Relaxed structures from a DFT study of the etch step (*O)2Si(CH3)2 + HF(g) → (*O)SiF(CH3)2 + *OH (HF breaking the Si-O back bond) on amorphous SiO2 with 4.1 Si-CH3 per nm²

They can include metastable forms, forms that only their symmetry keeps from distorting, and reference structures, such as a clean host or a free molecule. Many lattices were held, and may come from another functional. Learned potentials proposed many of the starting structures, and made any amorphous part.

A slab (6 C, 1 F, 25 H, 54 O and 29 Si atoms), relaxed in r2SCAN+rVV10 with the first 34 atoms held:
115
Lattice="12.0481 0 0 -0.1842 12.0409 0 0 0 25" pbc="T T F"
H 6.495 8.504 6
H 1.397 2.37 6.221
H 5.891 4.253 6.189
H 11.44 11.547 6.235
O 0.269 11.591 6.618
O 0.771 2.226 6.933
O 8.161 3.645 7.092
H 10.633 4.226 7.212
Si 6.606 3.958 7.436
Si 6.571 8.685 7.449
Si 0.771 0.764 7.654
O 7.192 10.182 7.744
H 2.94 4.14 7.884
Si 9.444 3.98 8.027
O 5.941 2.668 8.148
O 7.549 7.546 8.092
O 5.076 8.57 8.086
O 2.237 0.405 8.21
O 6.488 5.182 8.481
O 9.145 0.083 8.704
O 11.695 0.874 8.784
O 9.067 5.368 8.81
O 3.884 10.753 8.875
O 9.703 2.679 8.951
Si 7.654 6.183 8.968
Si 7.948 10.878 9.001
Si 3.326 0.06 9.347
Si 10.2 1.178 9.301
Si 4.285 9.267 9.312
O 8.806 9.659 9.647
O 2.968 8.441 9.835
O 6.863 11.426 10.101
O 5.329 9.28 10.562
O 2.308 11.819 10.685
Si 3.007 4.3 9.33
O 2.994 5.895 9.474
O 4.467 1.165 9.657
Si 5.356 2.516 9.661
O 4.376 3.748 9.989
O 1.793 3.603 10.152
O 7.303 6.396 10.536
Si 2.852 7.028 10.585
O 6.523 2.613 10.794
O 10.338 1.099 10.904
Si 9.206 9.478 11.213
O 1.413 6.804 11.313
O 10.67 10.052 11.499
O 11.718 3.296 11.554
O 4.141 7.029 11.585
O 9.039 7.932 11.597
Si 1.291 3.323 11.669
Si 7.096 11.459 11.715
O 9.017 3.16 11.797
Si 10.446 2.363 11.914
Si 7.718 7.071 11.943
Si 4.993 8.39 11.918
Si 7.578 2.412 12.005
Si 1.998 0.296 12.128
O 7.93 0.843 12.071
O 8.156 10.324 12.096
O 1.956 1.935 12.217
O 0.314 11.836 12.342
O 6.434 7.928 12.509
O 1.699 4.579 12.655
O 5.862 11.262 12.746
Si 1.195 6.133 12.778
Si 11.41 10.624 12.815
O 4.004 9.24 12.876
O 8.149 6.023 13.088
O 2.753 11.628 13.247
O 0.298 9.387 13.296
O 10.737 1.863 13.411
O 7.039 2.779 13.498
O 11.754 6.124 13.451
O 1.959 7.197 13.761
Si 3.372 10.293 13.942
O 10.423 11.329 13.905
F 9.614 8.971 14.018
H 10.407 4.27 14.214
H 8.953 3.376 14.298
Si 1.166 8.524 14.346
Si 5.949 11.264 14.409
Si 10.298 0.767 14.524
H 9.698 8.156 14.518
Si 8.59 5.779 14.638
H 7.125 9.192 14.726
O 8.723 1.061 14.845
C 9.476 4.182 14.777
O 6.151 0.757 14.901
Si 7.301 1.881 14.87
O 2.291 9.532 14.889
H 8.264 10.504 14.915
Si 11.457 6.491 15.041
O 4.528 10.72 14.956
O 9.84 6.796 15.122
C 7.245 10.2 15.128
H 6.275 5.572 15.414
O 0.13 7.911 15.434
H 6.875 7.221 15.58
C 7.142 6.168 15.709
H 9.72 3.909 15.804
H 0.051 4.201 15.768
H 0.297 0.919 15.861
C 11.273 0.979 16.069
C 0.074 5.207 16.187
H 7.087 10.164 16.211
C 7.038 2.832 16.423
H 6.031 3.259 16.411
H 1.116 5.463 16.402
H 11.07 1.94 16.548
H 7.746 3.624 16.646
H 11.03 0.189 16.785
H 7.338 6 16.77
H 11.586 5.199 17.14
H 7.068 2.106 17.242

A slab (6 C, 1 F, 25 H, 54 O and 29 Si atoms), relaxed in r2SCAN+rVV10 with the first 34 atoms held:
115
Lattice="12.0481 0 0 -0.1842 12.0409 0 0 0 25" pbc="T T F"
H 6.495 8.504 6
H 1.397 2.37 6.221
H 5.891 4.253 6.189
H 11.44 11.547 6.235
O 0.269 11.591 6.618
O 0.771 2.226 6.933
O 8.161 3.645 7.092
H 10.633 4.226 7.212
Si 6.606 3.958 7.436
Si 6.571 8.685 7.449
Si 0.771 0.764 7.654
O 7.192 10.182 7.744
H 2.94 4.14 7.884
Si 9.444 3.98 8.027
O 5.941 2.668 8.148
O 7.549 7.546 8.092
O 5.076 8.57 8.086
O 2.237 0.405 8.21
O 6.488 5.182 8.481
O 9.145 0.083 8.704
O 11.695 0.874 8.784
O 9.067 5.368 8.81
O 3.884 10.753 8.875
O 9.703 2.679 8.951
Si 7.654 6.183 8.968
Si 7.948 10.878 9.001
Si 3.326 0.06 9.347
Si 10.2 1.178 9.301
Si 4.285 9.267 9.312
O 8.806 9.659 9.647
O 2.968 8.441 9.835
O 6.863 11.426 10.101
O 5.329 9.28 10.562
O 2.308 11.819 10.685
Si 2.985 4.301 9.338
O 2.925 5.892 9.517
O 4.465 1.171 9.661
Si 5.353 2.527 9.667
O 4.368 3.761 9.981
O 1.783 3.572 10.154
O 7.266 6.499 10.492
Si 2.807 7.04 10.62
O 6.51 2.637 10.818
O 10.365 1.109 10.904
Si 9.234 9.468 11.21
O 1.382 6.813 11.397
O 10.731 9.963 11.515
O 11.704 3.341 11.588
O 4.12 7.042 11.595
Si 1.281 3.338 11.68
O 9.004 7.957 11.721
Si 7.126 11.463 11.71
O 9.021 3.157 11.818
Si 10.454 2.368 11.929
Si 7.644 7.097 11.932
Si 4.96 8.413 11.914
Si 7.575 2.423 12.026
Si 2.048 0.294 12.149
O 7.932 0.856 12.056
O 8.237 10.375 12.086
O 1.885 1.918 12.22
O 6.399 7.984 12.527
O 0.453 11.651 12.481
O 1.755 4.583 12.649
O 3.965 9.301 12.817
O 5.922 11.214 12.755
Si 1.275 6.14 12.895
Si 11.445 10.505 12.868
O 7.92 5.899 12.951
O 2.942 11.775 13.225
O 10.777 1.798 13.394
O 7.062 2.75 13.54
O 0.113 9.19 13.493
O 2.116 7.28 13.735
O -0.048 6.05 13.871
Si 3.445 10.384 13.903
O 10.392 11.221 13.89
H 10.234 4.77 14.238
H 9.039 3.519 14.282
Si 1.271 8.526 14.422
Si 6.051 11.194 14.417
Si 10.345 0.694 14.503
Si 8.078 5.726 14.562
H 8.365 10.321 14.686
O 8.788 1.023 14.837
C 9.353 4.424 14.784
H 7.13 9.075 14.834
O 2.271 9.72 14.788
O 6.241 0.683 14.921
Si 7.367 1.834 14.897
O 4.625 10.647 14.948
H 5.813 4.839 14.958
H 5.89 6.601 15.062
F 8.717 7.122 15.103
C 7.371 10.112 15.076
C 6.405 5.674 15.337
Si 0.139 6.276 15.544
H 2.338 5.165 15.69
O 0.595 7.849 15.719
H 0.382 0.755 15.786
H 9.644 4.207 15.807
C 11.368 0.888 16.015
H 1.011 4.035 15.986
C 1.363 5.054 16.171
H 10.131 6.73 16.233
H 7.39 10.205 16.167
H 6.438 5.619 16.427
O 10.851 6.119 16.435
H 11.234 1.882 16.451
C 7.155 2.715 16.496
H 6.119 3.046 16.597
H 7.813 3.557 16.691
H 11.096 0.146 16.77
H 1.498 5.176 17.249
H 7.328 1.962 17.272

A slab (6 C, 1 F, 25 H, 54 O and 29 Si atoms), relaxed in r2SCAN+rVV10 with the first 34 atoms held:
115
Lattice="12.0481 0 0 -0.1842 12.0409 0 0 0 25" pbc="T T F"
H 6.495 8.504 6
H 1.397 2.37 6.221
H 5.891 4.253 6.189
H 11.44 11.547 6.235
O 0.269 11.591 6.618
O 0.771 2.226 6.933
O 8.161 3.645 7.092
H 10.633 4.226 7.212
Si 6.606 3.958 7.436
Si 6.571 8.685 7.449
Si 0.771 0.764 7.654
O 7.192 10.182 7.744
H 2.94 4.14 7.884
Si 9.444 3.98 8.027
O 5.941 2.668 8.148
O 7.549 7.546 8.092
O 5.076 8.57 8.086
O 2.237 0.405 8.21
O 6.488 5.182 8.481
O 9.145 0.083 8.704
O 11.695 0.874 8.784
O 9.067 5.368 8.81
O 3.884 10.753 8.875
O 9.703 2.679 8.951
Si 7.654 6.183 8.968
Si 7.948 10.878 9.001
Si 3.326 0.06 9.347
Si 10.2 1.178 9.301
Si 4.285 9.267 9.312
O 8.806 9.659 9.647
O 2.968 8.441 9.835
O 6.863 11.426 10.101
O 5.329 9.28 10.562
O 2.308 11.819 10.685
Si 2.997 4.303 9.335
O 2.982 5.898 9.479
O 4.469 1.165 9.659
Si 5.357 2.519 9.667
O 4.368 3.748 9.987
O 1.78 3.622 10.168
O 7.333 6.452 10.529
Si 2.848 7.03 10.593
O 6.516 2.625 10.812
O 10.334 1.085 10.902
Si 9.223 9.491 11.204
O 1.417 6.819 11.336
O 10.702 10.055 11.439
O 11.709 3.273 11.583
O 4.146 7.026 11.582
Si 1.281 3.336 11.686
O 9.048 7.978 11.714
Si 7.101 11.456 11.713
O 9.019 3.142 11.822
Si 10.442 2.332 11.935
Si 4.981 8.397 11.915
Si 7.572 2.407 12.026
Si 7.708 7.094 11.961
Si 2.029 0.318 12.133
O 7.923 0.839 12.066
O 8.199 10.354 12.095
O 1.975 1.953 12.218
O 0.343 11.854 12.363
O 6.424 7.957 12.512
O 1.66 4.595 12.677
O 5.878 11.222 12.742
Si 1.172 6.155 12.803
O 3.968 9.246 12.847
Si 11.452 10.614 12.756
O 8.082 6.002 13.074
O 0.317 9.355 13.204
O 2.801 11.666 13.248
O 10.74 1.777 13.411
O 11.72 6.191 13.447
O 7.051 2.733 13.534
O 1.95 7.202 13.796
Si 3.388 10.308 13.933
O 10.407 11.202 13.866
H 10.401 4.322 14.182
H 8.915 3.464 14.294
Si 1.164 8.552 14.327
Si 5.999 11.192 14.408
Si 10.317 0.661 14.512
Si 8.565 5.846 14.629
H 7.128 9.087 14.675
H 8.326 10.373 14.722
O 8.755 0.986 14.844
C 9.478 4.254 14.762
O 6.203 0.678 14.922
Si 7.341 1.816 14.893
O 2.267 9.586 14.861
O 4.571 10.655 14.947
Si 11.352 6.63 15.01
O 9.745 6.969 15.019
C 7.322 10.099 15.04
O 0.072 8.026 15.396
H 6.308 5.454 15.485
H 6.74 7.162 15.583
C 7.118 6.146 15.729
H 0.348 0.688 15.805
H 9.73 3.97 15.783
H 11.978 4.367 15.871
C 11.334 0.82 16.032
H 7.294 10.075 16.133
C 11.951 5.39 16.244
H 9.37 8.037 16.306
H 11.203 1.799 16.501
C 7.113 2.758 16.453
H 6.097 3.163 16.481
H 0.919 5.676 16.53
H 7.81 3.568 16.646
H 11.053 0.054 16.761
H 7.367 6.04 16.788
F 9.187 8.473 17.121
H 11.343 5.413 17.153
H 7.192 2.036 17.272

A slab (6 C, 1 F, 25 H, 54 O and 29 Si atoms), relaxed in r2SCAN+rVV10 with the first 34 atoms held:
115
Lattice="12.0481 0 0 -0.1842 12.0409 0 0 0 25" pbc="T T F"
H 6.495 8.504 6
H 1.397 2.37 6.221
H 5.891 4.253 6.189
H 11.44 11.547 6.235
O 0.269 11.591 6.618
O 0.771 2.226 6.933
O 8.161 3.645 7.092
H 10.633 4.226 7.212
Si 6.606 3.958 7.436
Si 6.571 8.685 7.449
Si 0.771 0.764 7.654
O 7.192 10.182 7.744
H 2.94 4.14 7.884
Si 9.444 3.98 8.027
O 5.941 2.668 8.148
O 7.549 7.546 8.092
O 5.076 8.57 8.086
O 2.237 0.405 8.21
O 6.488 5.182 8.481
O 9.145 0.083 8.704
O 11.695 0.874 8.784
O 9.067 5.368 8.81
O 3.884 10.753 8.875
O 9.703 2.679 8.951
Si 7.654 6.183 8.968
Si 7.948 10.878 9.001
Si 3.326 0.06 9.347
Si 10.2 1.178 9.301
Si 4.285 9.267 9.312
O 8.806 9.659 9.647
O 2.968 8.441 9.835
O 6.863 11.426 10.101
O 5.329 9.28 10.562
O 2.308 11.819 10.685
Si 2.997 4.308 9.335
O 2.983 5.902 9.476
O 4.469 1.165 9.659
Si 5.35 2.521 9.662
O 4.37 3.751 9.984
O 1.784 3.625 10.17
O 7.33 6.451 10.529
Si 2.85 7.03 10.596
O 6.515 2.622 10.807
O 10.327 1.084 10.903
Si 9.224 9.48 11.204
O 1.423 6.82 11.343
O 10.701 10.05 11.439
O 11.712 3.272 11.571
O 4.151 7.027 11.577
Si 1.286 3.342 11.689
O 9.045 7.968 11.713
Si 7.102 11.443 11.712
O 9.018 3.137 11.828
Si 10.45 2.334 11.931
Si 4.98 8.396 11.916
Si 7.578 2.395 12.004
Si 7.701 7.087 11.965
Si 2.029 0.321 12.133
O 7.919 0.83 12.077
O 8.203 10.348 12.096
O 1.974 1.954 12.216
O 0.34 11.857 12.36
O 6.426 7.967 12.512
O 1.648 4.597 12.683
O 5.881 11.21 12.743
Si 1.175 6.159 12.813
O 3.966 9.249 12.846
Si 11.456 10.612 12.751
O 8.055 5.99 13.077
O 0.325 9.36 13.199
O 2.801 11.668 13.248
O 10.747 1.783 13.409
O 11.723 6.208 13.448
O 7.021 2.723 13.517
H 5.651 3.727 13.713
O 1.955 7.21 13.802
F 4.903 4.26 13.924
Si 3.383 10.307 13.931
O 10.408 11.205 13.861
H 10.375 4.327 14.182
H 8.894 3.465 14.293
Si 1.162 8.554 14.329
Si 5.998 11.177 14.405
Si 10.328 0.664 14.503
Si 8.556 5.865 14.636
H 7.135 9.072 14.697
H 8.328 10.361 14.729
O 8.764 0.996 14.84
C 9.453 4.256 14.763
O 6.213 0.664 14.919
Si 7.345 1.804 14.898
O 2.263 9.592 14.864
O 4.569 10.65 14.947
Si 11.32 6.657 15.005
O 9.729 6.974 14.991
C 7.324 10.088 15.05
O 0.063 8.046 15.396
H 6.262 5.53 15.467
C 7.113 6.156 15.746
H 6.793 7.198 15.661
H 0.358 0.698 15.788
H 9.712 3.965 15.78
H -0.063 4.4 15.845
C 11.344 0.824 16.022
H 7.284 10.085 16.143
C 11.929 5.415 16.238
C 7.077 2.776 16.43
H 6.077 3.218 16.392
H 11.213 1.805 16.488
H 0.887 5.714 16.545
H 7.794 3.564 16.64
H 11.073 0.059 16.754
H 7.361 5.974 16.796
H 11.305 5.402 17.137
H 7.087 2.065 17.262

A slab (6 C, 1 F, 25 H, 54 O and 29 Si atoms), relaxed in r2SCAN+rVV10 with the first 34 atoms held:
115
Lattice="12.0481 0 0 -0.1842 12.0409 0 0 0 25" pbc="T T F"
H 6.495 8.504 6
H 1.397 2.37 6.221
H 5.891 4.253 6.189
H 11.44 11.547 6.235
O 0.269 11.591 6.618
O 0.771 2.226 6.933
O 8.161 3.645 7.092
H 10.633 4.226 7.212
Si 6.606 3.958 7.436
Si 6.571 8.685 7.449
Si 0.771 0.764 7.654
O 7.192 10.182 7.744
H 2.94 4.14 7.884
Si 9.444 3.98 8.027
O 5.941 2.668 8.148
O 7.549 7.546 8.092
O 5.076 8.57 8.086
O 2.237 0.405 8.21
O 6.488 5.182 8.481
O 9.145 0.083 8.704
O 11.695 0.874 8.784
O 9.067 5.368 8.81
O 3.884 10.753 8.875
O 9.703 2.679 8.951
Si 7.654 6.183 8.968
Si 7.948 10.878 9.001
Si 3.326 0.06 9.347
Si 10.2 1.178 9.301
Si 4.285 9.267 9.312
O 8.806 9.659 9.647
O 2.968 8.441 9.835
O 6.863 11.426 10.101
O 5.329 9.28 10.562
O 2.308 11.819 10.685
Si 2.989 4.304 9.336
O 2.975 5.897 9.487
O 4.47 1.165 9.656
Si 5.352 2.521 9.668
H 10.347 5.826 9.892
O 4.367 3.752 9.981
O 1.781 3.607 10.165
F 11.14 6.015 10.353
O 7.37 6.44 10.532
Si 2.855 7.033 10.601
O 6.512 2.628 10.812
O 10.318 1.075 10.9
Si 9.234 9.49 11.204
O 1.448 6.854 11.37
O 10.711 10.056 11.437
O 11.707 3.242 11.573
O 4.17 7.022 11.568
Si 1.273 3.336 11.684
O 9.052 7.981 11.72
Si 7.105 11.451 11.713
O 9.013 3.14 11.812
Si 10.434 2.322 11.933
Si 4.987 8.395 11.915
Si 7.567 2.407 12.028
Si 7.72 7.092 11.974
Si 2.031 0.32 12.135
O 7.914 0.84 12.07
O 8.212 10.36 12.093
O 1.979 1.956 12.222
O 0.343 11.859 12.367
O 6.434 7.962 12.507
O 1.633 4.599 12.671
O 5.884 11.207 12.743
Si 1.153 6.164 12.81
Si 11.463 10.608 12.755
O 3.97 9.236 12.85
O 8.07 5.993 13.081
O 0.334 9.356 13.2
O 2.804 11.66 13.245
O 10.722 1.767 13.409
O 7.051 2.727 13.538
O 11.709 6.213 13.459
O 1.943 7.19 13.826
Si 3.386 10.299 13.932
O 10.414 11.19 13.869
H 10.403 4.32 14.172
H 8.922 3.449 14.291
Si 1.161 8.547 14.337
Si 5.998 11.183 14.406
Si 10.316 0.648 14.509
Si 8.574 5.842 14.637
H 7.108 9.068 14.738
H 8.321 10.338 14.691
C 9.483 4.242 14.756
O 6.203 0.668 14.921
O 8.754 0.961 14.854
Si 7.344 1.804 14.892
O 2.268 9.582 14.867
O 4.571 10.647 14.947
Si 11.321 6.659 15.019
O 9.725 6.964 15.018
C 7.325 10.093 15.049
O 0.055 8.054 15.405
H 6.301 5.42 15.467
H 6.741 7.12 15.626
C 7.114 6.098 15.736
H 0.361 0.72 15.77
H 9.746 3.956 15.774
H -0.031 4.405 15.841
C 11.348 0.828 16.017
H 7.319 10.126 16.143
C 11.942 5.415 16.246
H 11.204 1.806 16.482
C 7.12 2.743 16.455
H 6.102 3.14 16.488
H 7.814 3.557 16.639
H 0.891 5.728 16.567
H 11.1 0.06 16.754
H 7.358 5.947 16.791
H 11.31 5.379 17.138
H 7.21 2.021 17.274

A slab (6 C, 1 F, 25 H, 54 O and 29 Si atoms), relaxed in r2SCAN+rVV10 with the first 34 atoms held:
115
Lattice="12.0481 0 0 -0.1842 12.0409 0 0 0 25" pbc="T T F"
H 6.495 8.504 6
H 1.397 2.37 6.221
H 5.891 4.253 6.189
H 11.44 11.547 6.235
O 0.269 11.591 6.618
O 0.771 2.226 6.933
O 8.161 3.645 7.092
H 10.633 4.226 7.212
Si 6.606 3.958 7.436
Si 6.571 8.685 7.449
Si 0.771 0.764 7.654
O 7.192 10.182 7.744
H 2.94 4.14 7.884
Si 9.444 3.98 8.027
O 5.941 2.668 8.148
O 7.549 7.546 8.092
O 5.076 8.57 8.086
O 2.237 0.405 8.21
O 6.488 5.182 8.481
O 9.145 0.083 8.704
O 11.695 0.874 8.784
O 9.067 5.368 8.81
O 3.884 10.753 8.875
O 9.703 2.679 8.951
Si 7.654 6.183 8.968
Si 7.948 10.878 9.001
Si 3.326 0.06 9.347
Si 10.2 1.178 9.301
Si 4.285 9.267 9.312
O 8.806 9.659 9.647
O 2.968 8.441 9.835
O 6.863 11.426 10.101
O 5.329 9.28 10.562
O 2.308 11.819 10.685
Si 2.996 4.303 9.335
O 2.983 5.898 9.48
O 4.469 1.165 9.658
Si 5.356 2.519 9.667
O 4.366 3.747 9.986
O 1.777 3.627 10.17
O 7.329 6.457 10.527
Si 2.854 7.031 10.594
O 6.511 2.623 10.817
O 10.33 1.083 10.901
Si 9.222 9.486 11.204
O 1.426 6.828 11.342
O 10.7 10.055 11.432
O 11.705 3.269 11.579
O 4.15 7.027 11.584
Si 1.275 3.336 11.686
O 9.047 7.973 11.715
Si 7.102 11.451 11.714
O 9.013 3.141 11.818
Si 10.435 2.33 11.934
Si 4.983 8.399 11.917
Si 7.568 2.405 12.03
Si 7.706 7.089 11.963
Si 2.03 0.323 12.132
O 7.918 0.836 12.069
O 8.201 10.352 12.096
O 1.98 1.958 12.217
O 0.339 11.868 12.35
O 6.425 7.961 12.514
O 1.645 4.598 12.681
Si 11.452 10.627 12.741
O 5.882 11.207 12.746
Si 1.161 6.157 12.799
O 3.959 9.242 12.847
O 8.063 5.985 13.066
O 0.332 9.37 13.176
O 2.796 11.665 13.25
O 10.731 1.775 13.407
O 11.701 6.219 13.413
O 7.052 2.725 13.541
O 1.926 7.195 13.818
Si 3.387 10.308 13.933
O 10.417 11.204 13.862
H 10.398 4.316 14.174
H 8.927 3.44 14.307
Si 1.157 8.564 14.307
Si 6.004 11.179 14.412
Si 10.325 0.66 14.517
Si 8.556 5.836 14.623
H 7.139 9.073 14.703
H 8.334 10.359 14.745
C 9.48 4.245 14.761
O 6.207 0.666 14.923
O 8.76 0.972 14.853
Si 7.347 1.803 14.897
O 2.261 9.583 14.862
O 4.571 10.644 14.948
Si 11.304 6.64 14.973
O 9.718 6.959 14.99
C 7.328 10.089 15.056
H 6.282 5.429 15.44
O 0.015 8.072 15.364
H 6.734 7.127 15.605
C 7.097 6.102 15.717
H 0.375 0.757 15.76
H 9.745 3.973 15.782
H 0.009 4.413 15.801
C 11.363 0.857 16.014
H 7.293 10.084 16.15
C -0.08 5.424 16.199
H 11.008 9.175 16.217
H 11.215 1.841 16.468
C 7.119 2.745 16.458
H 6.117 3.18 16.474
H 0.915 5.757 16.508
H 7.839 3.532 16.66
F 10.463 9.746 16.728
H 11.124 0.087 16.752
H 7.333 5.948 16.773
H 11.346 5.384 17.097
H 7.169 2.017 17.274

A slab (6 C, 1 F, 25 H, 54 O and 29 Si atoms), relaxed in r2SCAN+rVV10 with the first 34 atoms held:
115
Lattice="12.0481 0 0 -0.1842 12.0409 0 0 0 25" pbc="T T F"
H 6.495 8.504 6
H 1.397 2.37 6.221
H 5.891 4.253 6.189
H 11.44 11.547 6.235
O 0.269 11.591 6.618
O 0.771 2.226 6.933
O 8.161 3.645 7.092
H 10.633 4.226 7.212
Si 6.606 3.958 7.436
Si 6.571 8.685 7.449
Si 0.771 0.764 7.654
O 7.192 10.182 7.744
H 2.94 4.14 7.884
Si 9.444 3.98 8.027
O 5.941 2.668 8.148
O 7.549 7.546 8.092
O 5.076 8.57 8.086
O 2.237 0.405 8.21
O 6.488 5.182 8.481
O 9.145 0.083 8.704
O 11.695 0.874 8.784
O 9.067 5.368 8.81
O 3.884 10.753 8.875
O 9.703 2.679 8.951
Si 7.654 6.183 8.968
Si 7.948 10.878 9.001
Si 3.326 0.06 9.347
Si 10.2 1.178 9.301
Si 4.285 9.267 9.312
O 8.806 9.659 9.647
O 2.968 8.441 9.835
O 6.863 11.426 10.101
O 5.329 9.28 10.562
O 2.308 11.819 10.685
Si 3.027 4.295 9.327
O 3.024 5.891 9.463
O 4.471 1.165 9.662
Si 5.37 2.513 9.669
O 4.392 3.748 9.992
O 1.817 3.585 10.143
O 7.281 6.481 10.503
Si 2.848 7.022 10.57
O 6.537 2.623 10.804
O 10.351 1.087 10.903
O 1.387 6.789 11.248
Si 9.166 9.471 11.225
O 11.732 3.278 11.52
O 10.65 10.004 11.505
O 4.113 7.04 11.596
Si 1.297 3.309 11.653
Si 7.091 11.506 11.714
O 9.058 3.183 11.755
O 8.997 7.96 11.751
Si 10.46 2.362 11.905
Si 4.976 8.395 11.921
Si 7.621 2.451 12.002
Si 7.668 7.044 11.961
Si 1.984 0.283 12.126
O 7.966 0.872 12.055
O 8.132 10.348 12.101
O 1.943 1.918 12.221
O 0.299 11.804 12.329
O 6.403 7.931 12.527
O 1.682 4.576 12.629
Si 1.14 6.119 12.707
O 5.838 11.379 12.736
Si 11.399 10.599 12.801
O 4.02 9.262 12.896
O 7.973 5.843 12.979
O 11.67 6.127 13.311
O 2.702 11.601 13.261
O 10.748 1.862 13.408
O 0.206 9.348 13.371
O 7.155 2.82 13.509
H 8.693 5.967 13.615
O 1.913 7.167 13.697
O 10.369 11.261 13.88
Si 3.353 10.286 13.963
Si 1.128 8.452 14.358
Si 5.925 11.368 14.4
Si 10.341 0.735 14.506
H 7.068 9.256 14.584
H 8.242 10.556 14.736
O 8.791 1.048 14.867
Si 7.414 1.94 14.877
Si 11.377 6.357 14.923
O 2.272 9.47 14.878
O 6.22 0.842 14.955
C 7.237 10.245 15.011
O 4.501 10.81 14.95
O 9.765 6.56 15.097
H 6.738 7.373 15.186
O 0.102 7.742 15.409
H 11.479 3.998 15.487
H 6.871 5.688 15.645
H 0.421 0.787 15.718
H 0.992 4.771 15.783
C 11.958 4.9 15.878
C 11.413 0.869 15.994
C 7.059 6.708 15.988
H 7.161 10.175 16.1
H 8.199 3.755 16.342
C 7.387 3.024 16.352
H 6.44 3.563 16.431
Si 8.835 6.909 16.423
H 9.459 9.289 16.396
H 11.273 1.817 16.519
H 11.192 0.059 16.696
H 11.711 4.988 16.938
H 6.432 6.901 16.863
C 9.384 8.509 17.157
H 7.504 2.415 17.253
F 9.187 5.766 17.5
H 10.374 8.385 17.605
H 8.697 8.851 17.936

A slab (6 C, 1 F, 25 H, 54 O and 29 Si atoms), relaxed in r2SCAN+rVV10 with the first 34 atoms held:
115
Lattice="12.0481 0 0 -0.1842 12.0409 0 0 0 25" pbc="T T F"
H 6.495 8.504 6
H 1.397 2.37 6.221
H 5.891 4.253 6.189
H 11.44 11.547 6.236
O 0.269 11.591 6.618
O 0.771 2.226 6.933
O 8.161 3.645 7.092
H 10.633 4.226 7.212
Si 6.606 3.958 7.436
Si 6.571 8.685 7.449
Si 0.771 0.764 7.654
O 7.192 10.182 7.744
H 2.94 4.14 7.884
Si 9.444 3.98 8.027
O 5.941 2.668 8.148
O 7.549 7.546 8.092
O 5.076 8.57 8.086
O 2.237 0.405 8.21
O 6.488 5.182 8.481
O 9.145 0.083 8.704
O 11.695 0.874 8.784
O 9.067 5.368 8.81
O 3.884 10.753 8.875
O 9.703 2.679 8.951
Si 7.654 6.183 8.968
Si 7.948 10.878 9.001
Si 3.326 0.06 9.347
Si 10.2 1.178 9.301
Si 4.285 9.267 9.312
O 8.806 9.659 9.647
O 2.968 8.441 9.835
O 6.863 11.426 10.101
O 5.329 9.28 10.562
O 2.308 11.819 10.685
Si 3.023 4.298 9.329
O 3.02 5.892 9.474
O 4.471 1.164 9.661
Si 5.365 2.513 9.663
O 4.389 3.747 9.993
O 1.812 3.587 10.143
O 7.285 6.477 10.501
Si 2.838 7.026 10.579
O 6.549 2.621 10.78
O 10.357 1.11 10.904
Si 9.168 9.455 11.226
O 1.375 6.79 11.256
O 11.726 3.309 11.53
O 10.654 9.975 11.522
O 4.103 7.051 11.606
Si 1.296 3.322 11.657
O 8.986 7.94 11.74
Si 7.102 11.503 11.715
O 9.056 3.211 11.781
Si 10.468 2.377 11.912
Si 4.974 8.401 11.927
O 7.997 0.871 12.023
Si 7.62 2.436 11.979
Si 7.648 7.043 11.967
Si 1.98 0.282 12.126
O 8.132 10.335 12.098
O 1.92 1.918 12.216
O 0.306 11.776 12.333
O 6.395 7.924 12.54
O 1.695 4.585 12.629
Si 1.152 6.13 12.727
Si 11.397 10.582 12.82
O 5.866 11.41 12.758
H 8.607 5.248 12.885
O 4.037 9.29 12.896
O 7.889 5.871 13.042
O 2.717 11.624 13.259
O 10.754 1.873 13.411
O 11.703 6.123 13.386
O 0.19 9.338 13.425
O 7.127 2.814 13.471
O 1.946 7.193 13.682
O 10.358 11.275 13.867
Si 3.372 10.313 13.965
Si 1.161 8.46 14.383
Si 5.947 11.39 14.428
Si 10.328 0.739 14.501
H 8.249 10.483 14.706
O 8.776 1.07 14.836
H 6.999 9.247 14.762
Si 7.408 1.968 14.857
O 2.297 9.496 14.878
O 6.219 0.873 14.981
Si 11.49 6.327 15.024
O 4.513 10.84 14.957
C 7.245 10.269 15.062
O 9.916 6.499 15.346
H 7.014 6.926 15.304
H 11.726 3.949 15.503
O 0.216 7.721 15.478
H 1.221 4.778 15.722
H 0.376 0.817 15.769
C 0.143 4.861 15.89
C 11.36 0.877 16.014
H 8.214 3.896 16.106
H 7.25 10.31 16.155
C 7.429 3.148 16.257
H 6.474 3.675 16.322
C 7.288 6.944 16.361
H 11.185 1.817 16.542
F 9.43 8.773 16.519
Si 9.098 7.207 16.581
H 11.129 0.054 16.697
H 6.989 5.987 16.795
H 6.717 7.731 16.861
H -0.029 4.907 16.968
H 7.61 2.636 17.205
C 9.748 6.603 18.206
H 9.634 5.52 18.309
H 10.808 6.849 18.318
H 9.212 7.074 19.036
